Relaxed structures: P4/mmm BaNb4O6(001) on Fm-3m TaN(100)

5 cells of BaNb4O6(001) on 9 of TaN(100), with [2-10] along [011]; the film is strained by −0.4% and −0.4% in the plane and +0.4% along its normal. The learned potential PET-MAD placed the film on the substrate, for up to three pairs of terminations. DFT then relaxed up to 6 Å on each side of the interface, with the rest of the substrate held and the rest of the film rigid, and the same atoms of each slab alone.

The strained slab of P4/mmm BaNb4O6(001) alone (10 Ba, 40 Nb and 60 O atoms), relaxed in r2SCAN+rVV10:
110
Lattice="9.3095 0 0 0 9.3095 0 0 0 28" pbc="T T F"
O 2.564 0.566 6.816
O 9.08 1.496 6.816
O 6.287 2.427 6.816
O 3.495 3.359 6.816
O 0.702 4.29 6.816
O 7.218 5.221 6.816
O 4.426 6.151 6.816
O 1.633 7.082 6.816
O 8.149 8.013 6.816
O 5.356 8.944 6.816
Nb 7.218 0.566 6.916
Nb 1.633 2.427 6.916
Nb 5.357 4.29 6.916
Nb 9.08 6.151 6.916
Nb 3.495 8.013 6.916
Nb 2.564 0.566 8.871
O 4.426 1.496 8.937
Nb 9.081 1.497 8.871
Nb 6.287 2.428 8.871
Nb 3.495 3.358 8.871
O 8.149 3.358 8.937
Nb 0.702 4.289 8.871
O 2.564 5.22 8.937
Nb 7.218 5.22 8.871
Nb 4.426 6.151 8.871
Nb 1.633 7.082 8.871
O 6.287 7.082 8.937
Nb 8.149 8.013 8.871
O 0.702 8.944 8.937
Nb 5.356 8.944 8.871
Nb 7.218 0.566 10.932
Nb 1.633 2.427 10.932
Nb 5.356 4.289 10.932
Nb 9.08 6.151 10.932
Nb 3.495 8.013 10.932
O 2.564 0.566 11.01
O 9.08 1.496 11.01
O 6.288 2.427 11.01
O 3.494 3.358 11.01
O 0.702 4.289 11.01
O 7.218 5.22 11.01
O 4.426 6.151 11.01
O 1.633 7.082 11.01
O 8.149 8.013 11.01
O 5.356 8.944 11.01
O 7.217 0.565 13.004
Ba 4.426 1.497 13.004
O 1.632 2.427 13.004
Ba 8.15 3.359 13.004
O 5.356 4.288 13.004
Ba 2.564 5.221 13.004
O 9.079 6.15 13.004
Ba 6.288 7.083 13.004
O 3.494 8.012 13.004
Ba 0.702 8.945 13.004
O 2.563 0.566 15.003
O 9.08 1.497 15.004
O 6.287 2.428 15.003
O 3.494 3.359 15.004
O 0.701 4.29 15.003
O 7.218 5.221 15.004
O 4.425 6.152 15.003
O 1.632 7.083 15.004
O 8.149 8.014 15.003
O 5.356 8.945 15.004
Nb 7.218 0.566 15.091
Nb 1.632 2.428 15.091
Nb 5.356 4.29 15.091
Nb 9.08 6.152 15.091
Nb 3.494 8.014 15.091
Nb 2.563 0.567 17.113
O 4.422 1.496 17.139
Nb 9.079 1.498 17.113
Nb 6.287 2.429 17.113
Nb 3.493 3.359 17.113
O 8.146 3.358 17.139
Nb 0.701 4.29 17.113
O 2.56 5.22 17.139
Nb 7.217 5.221 17.113
Nb 4.425 6.152 17.113
Nb 1.631 7.083 17.113
O 6.284 7.081 17.139
Nb 8.149 8.014 17.113
O 0.698 8.943 17.139
Nb 5.355 8.945 17.113
O 2.563 0.567 19.249
Nb 7.219 0.568 19.156
O 9.076 1.5 19.248
Nb 1.633 2.43 19.156
O 6.286 2.429 19.249
O 3.49 3.362 19.248
O 0.701 4.291 19.249
Nb 5.357 4.292 19.156
O 7.214 5.224 19.248
O 4.425 6.153 19.249
Nb 9.081 6.154 19.156
O 1.628 7.086 19.248
Nb 3.495 8.015 19.156
O 8.148 8.014 19.249
O 5.352 8.948 19.248
Ba 4.428 1.501 21.102
Ba 8.152 3.363 21.102
Ba 2.566 5.225 21.102
Ba 6.29 7.087 21.102
Ba 0.705 8.949 21.102
O 7.212 0.565 21.202
O 1.626 2.427 21.202
O 5.35 4.289 21.202
O 9.074 6.151 21.202
O 3.488 8.013 21.202

The interface (10 Ba, 54 N, 40 Nb, 60 O and 54 Ta atoms), relaxed in r2SCAN+rVV10:
218
Lattice="9.3095 0 0 0 9.3095 0 0 0 43.2" pbc="T T F"
N 2.826 3.003 7.223
N 5.929 3.003 7.223
N 9.032 3.003 7.223
N 2.826 6.106 7.223
N 5.929 6.106 7.223
N 9.032 6.106 7.223
N 2.826 9.209 7.223
N 5.929 9.209 7.223
N 9.032 9.209 7.223
Ta 1.272 1.448 7.584
Ta 4.376 1.448 7.584
Ta 7.479 1.448 7.584
Ta 1.272 4.551 7.584
Ta 4.376 4.551 7.584
Ta 7.479 4.551 7.584
Ta 1.272 7.654 7.584
Ta 4.376 7.654 7.584
Ta 7.479 7.654 7.584
Ta 2.865 3.025 9.509
Ta 5.969 3.025 9.509
Ta 9.072 3.025 9.509
Ta 2.865 6.128 9.509
Ta 5.969 6.128 9.509
Ta 9.072 6.128 9.509
Ta 2.865 9.231 9.509
Ta 5.969 9.231 9.509
Ta 9.072 9.231 9.509
N 1.314 1.476 9.76
N 4.418 1.476 9.76
N 7.521 1.476 9.76
N 1.314 4.58 9.76
N 4.418 4.58 9.76
N 7.521 4.58 9.76
N 1.314 7.683 9.76
N 4.418 7.683 9.76
N 7.521 7.683 9.76
N 2.802 3.011 11.764
N 5.905 3.011 11.764
N 9.009 3.011 11.764
N 2.802 6.114 11.764
N 5.905 6.114 11.764
N 9.009 6.114 11.764
N 2.802 9.217 11.764
N 5.905 9.217 11.764
N 9.009 9.217 11.764
Ta 1.259 1.462 11.975
Ta 4.362 1.462 11.975
Ta 7.465 1.462 11.975
Ta 1.259 4.565 11.975
Ta 4.362 4.565 11.975
Ta 7.465 4.565 11.975
Ta 1.259 7.668 11.975
Ta 4.362 7.668 11.975
Ta 7.465 7.668 11.975
Ta 0.003 0.151 13.929
Ta 3.104 0.152 13.931
Ta 6.215 0.15 13.93
Ta 3.106 3.262 13.933
Ta 6.206 3.264 13.933
Ta 9.301 3.272 13.93
Ta 3.114 6.354 13.931
Ta 6.204 6.362 13.948
Ta 9.304 6.364 13.933
N 1.542 1.707 14.242
N 4.652 1.702 14.239
N 7.751 1.706 14.247
N 1.549 7.904 14.237
N 1.543 4.811 14.252
N 4.649 4.807 14.274
N 7.742 4.811 14.28
N 4.653 7.902 14.274
N 7.745 7.907 14.282
N 3.01 0.088 16.205
N 6.149 0.11 16.227
N 9.207 0.094 16.207
N 3.035 3.184 16.223
N 6.128 3.188 16.225
N 9.244 3.199 16.218
N 3.017 6.319 16.23
N 9.256 6.293 16.221
N 6.15 6.308 16.31
Ta 4.548 1.642 16.428
Ta 7.717 1.644 16.441
Ta 1.481 4.708 16.447
Ta 1.473 7.885 16.422
Ta 1.462 1.641 16.464
Ta 4.605 4.777 16.487
Ta 7.696 4.765 16.491
Ta 7.661 7.827 16.494
Ta 4.607 7.852 16.491
Ta 6.214 3.23 18.335
Ta 3.073 6.297 18.349
Ta 9.306 6.393 18.336
Ta 0.045 0.058 18.375
Ta 3.187 0.124 18.362
Ta 6.162 0.169 18.351
Ta 9.201 3.228 18.405
Ta 3.118 3.328 18.384
N 1.551 1.688 18.694
N 4.633 1.736 18.741
N 1.609 7.888 18.737
N 7.754 1.63 18.754
N 1.48 4.775 18.756
N 4.679 4.799 18.838
N 7.748 4.808 18.825
N 4.645 7.859 18.829
N 7.742 7.925 18.817
Ta 6.232 6.344 18.994
O 6.264 6.36 20.907
O 8.434 2.719 21.527
O 2.736 4.449 21.548
O 4.544 0.754 21.561
Ba 1.767 1.729 21.593
Ba 5.381 3.563 21.608
Ba 0.017 5.342 21.589
Ba 3.619 7.425 21.609
O 0.789 8.355 21.553
Ba 7.453 9.251 21.594
O 9.224 0.818 23.508
O 6.446 1.744 23.472
O 3.654 2.661 23.505
Nb 8.309 2.685 23.547
O 0.863 3.608 23.51
O 7.363 4.544 23.451
O 4.588 5.468 23.464
O 1.782 6.394 23.474
O 8.285 7.313 23.454
O 5.52 8.24 23.467
Nb 0.838 8.259 23.547
O 2.708 9.183 23.504
Nb 4.58 0.797 23.556
Nb 2.724 4.528 23.56
Nb 6.437 6.389 23.596
Nb 9.232 0.81 25.614
O 1.785 1.739 25.602
Nb 6.442 1.739 25.61
Nb 3.648 2.668 25.616
Nb 0.854 3.6 25.615
O 5.511 3.601 25.595
Nb 7.37 4.539 25.589
Nb 4.587 5.464 25.593
O 9.232 5.464 25.595
Nb 1.784 6.394 25.611
O 3.647 7.322 25.595
Nb 8.293 7.322 25.59
Nb 5.511 8.246 25.594
Nb 2.713 9.185 25.614
O 7.37 9.186 25.595
Nb 4.578 0.807 27.625
Nb 8.302 2.669 27.625
Nb 2.716 4.53 27.625
Nb 6.44 6.392 27.625
Nb 0.854 8.254 27.625
O 9.233 0.807 27.713
O 6.439 1.74 27.712
O 3.648 2.669 27.713
O 0.853 3.602 27.712
O 7.371 4.531 27.713
O 4.577 5.464 27.712
O 1.786 6.393 27.713
O 8.3 7.326 27.712
O 5.51 8.255 27.713
O 2.715 9.188 27.712
O 4.577 0.806 29.712
Ba 1.786 1.738 29.712
O 8.301 2.667 29.712
Ba 5.51 3.6 29.712
O 2.716 4.529 29.712
Ba 9.234 5.462 29.712
O 6.439 6.391 29.712
Ba 3.648 7.324 29.712
O 0.854 8.253 29.712
Ba 7.372 9.186 29.712
O 9.233 0.807 31.696
O 6.441 1.737 31.698
O 3.647 2.669 31.696
O 0.855 3.599 31.698
O 7.371 4.531 31.696
O 4.579 5.461 31.698
O 1.785 6.393 31.696
O 8.303 7.322 31.698
O 5.509 8.255 31.696
O 2.717 9.184 31.698
Nb 4.579 0.807 31.765
Nb 8.303 2.669 31.765
Nb 2.717 4.531 31.765
Nb 6.441 6.393 31.765
Nb 0.855 8.255 31.765
O 1.785 1.736 33.748
O 5.509 3.598 33.748
O 9.233 5.46 33.748
O 3.647 7.322 33.748
O 7.371 9.184 33.748
Nb 9.237 0.801 33.857
Nb 6.441 1.738 33.859
Nb 3.651 2.663 33.857
Nb 0.855 3.6 33.859
Nb 7.375 4.525 33.857
Nb 4.579 5.462 33.859
Nb 1.79 6.387 33.857
Nb 8.303 7.324 33.859
Nb 5.513 8.249 33.857
Nb 2.717 9.186 33.859
Nb 4.582 0.813 35.797
Nb 8.305 2.675 35.797
Nb 2.72 4.537 35.797
Nb 6.443 6.399 35.797
Nb 0.858 8.261 35.797
O 9.233 0.809 35.918
O 6.439 1.74 35.915
O 3.647 2.671 35.918
O 0.853 3.602 35.915
O 7.371 4.533 35.918
O 4.577 5.464 35.915
O 1.785 6.395 35.918
O 8.3 7.325 35.915
O 5.509 8.257 35.918
O 2.715 9.187 35.915

The strained slab of P4/mmm BaNb4O6(001) alone (10 Ba, 40 Nb and 60 O atoms), relaxed in r2SCAN+rVV10:
110
Lattice="9.3095 0 0 0 9.3095 0 0 0 28" pbc="T T F"
O 4.486 0.661 6.794
O 8.209 2.522 6.794
O 2.624 4.385 6.794
O 6.347 6.245 6.794
O 0.761 8.108 6.794
Ba 1.698 1.596 6.93
Ba 5.422 3.458 6.93
Ba 9.146 5.321 6.93
Ba 3.56 7.181 6.93
Ba 7.283 9.045 6.93
Nb 4.488 0.663 8.832
O 9.143 0.663 8.762
O 6.35 1.594 8.762
O 3.557 2.525 8.762
Nb 8.212 2.525 8.833
O 0.764 3.456 8.762
Nb 2.626 4.386 8.832
O 7.281 4.387 8.762
O 4.488 5.317 8.762
O 1.695 6.248 8.763
Nb 6.35 6.248 8.833
O 8.212 7.179 8.762
Nb 0.764 8.11 8.832
O 5.419 8.11 8.762
O 2.626 9.041 8.762
Nb 9.143 0.663 10.893
O 1.695 1.594 10.877
Nb 6.35 1.593 10.892
Nb 3.557 2.525 10.893
Nb 0.764 3.455 10.892
O 5.419 3.456 10.877
Nb 7.281 4.387 10.893
Nb 4.488 5.317 10.893
O 9.143 5.318 10.877
Nb 1.695 6.249 10.893
O 3.557 7.179 10.877
Nb 8.212 7.179 10.892
Nb 5.419 8.111 10.893
Nb 2.626 9.041 10.893
O 7.281 9.041 10.877
Nb 4.489 0.662 12.91
Nb 8.212 2.524 12.91
Nb 2.627 4.386 12.91
Nb 6.35 6.248 12.91
Nb 0.765 8.11 12.91
O 9.144 0.662 12.998
O 6.349 1.596 12.997
O 3.558 2.524 12.998
O 0.763 3.458 12.997
O 7.282 4.386 12.998
O 4.487 5.319 12.997
O 1.696 6.248 12.998
O 8.211 7.181 12.997
O 5.42 8.11 12.998
O 2.625 9.043 12.997
O 4.488 0.661 14.997
Ba 1.696 1.594 14.998
O 8.212 2.523 14.997
Ba 5.42 3.455 14.998
O 2.626 4.385 14.997
Ba 9.144 5.317 14.998
O 6.35 6.247 14.997
Ba 3.558 7.179 14.998
O 0.764 8.109 14.997
Ba 7.282 9.041 14.998
O 9.143 0.663 16.982
O 6.351 1.592 16.983
O 3.557 2.525 16.982
O 0.765 3.454 16.983
O 7.281 4.386 16.982
O 4.489 5.316 16.983
O 1.695 6.248 16.982
O 8.213 7.178 16.983
O 5.419 8.11 16.982
O 2.627 9.04 16.983
Nb 4.489 0.663 17.051
Nb 8.213 2.525 17.051
Nb 2.627 4.386 17.051
Nb 6.351 6.248 17.051
Nb 0.766 8.11 17.051
O 1.696 1.592 19.034
O 5.419 3.454 19.034
O 9.143 5.316 19.034
O 3.557 7.178 19.034
O 7.281 9.04 19.034
Nb 9.148 0.657 19.143
Nb 6.351 1.594 19.144
Nb 3.562 2.519 19.143
Nb 0.766 3.456 19.144
Nb 7.286 4.381 19.143
Nb 4.489 5.318 19.144
Nb 1.7 6.243 19.143
Nb 8.213 7.18 19.144
Nb 5.424 8.104 19.143
Nb 2.627 9.041 19.144
Nb 4.492 0.669 21.083
Nb 8.216 2.531 21.083
Nb 2.63 4.393 21.083
Nb 6.354 6.255 21.083
Nb 0.768 8.117 21.083
O 9.143 0.665 21.203
O 6.349 1.595 21.201
O 3.558 2.527 21.203
O 0.763 3.457 21.201
O 7.281 4.389 21.203
O 4.487 5.319 21.201
O 1.696 6.251 21.203
O 8.211 7.181 21.201
O 5.42 8.113 21.203
O 2.625 9.043 21.201
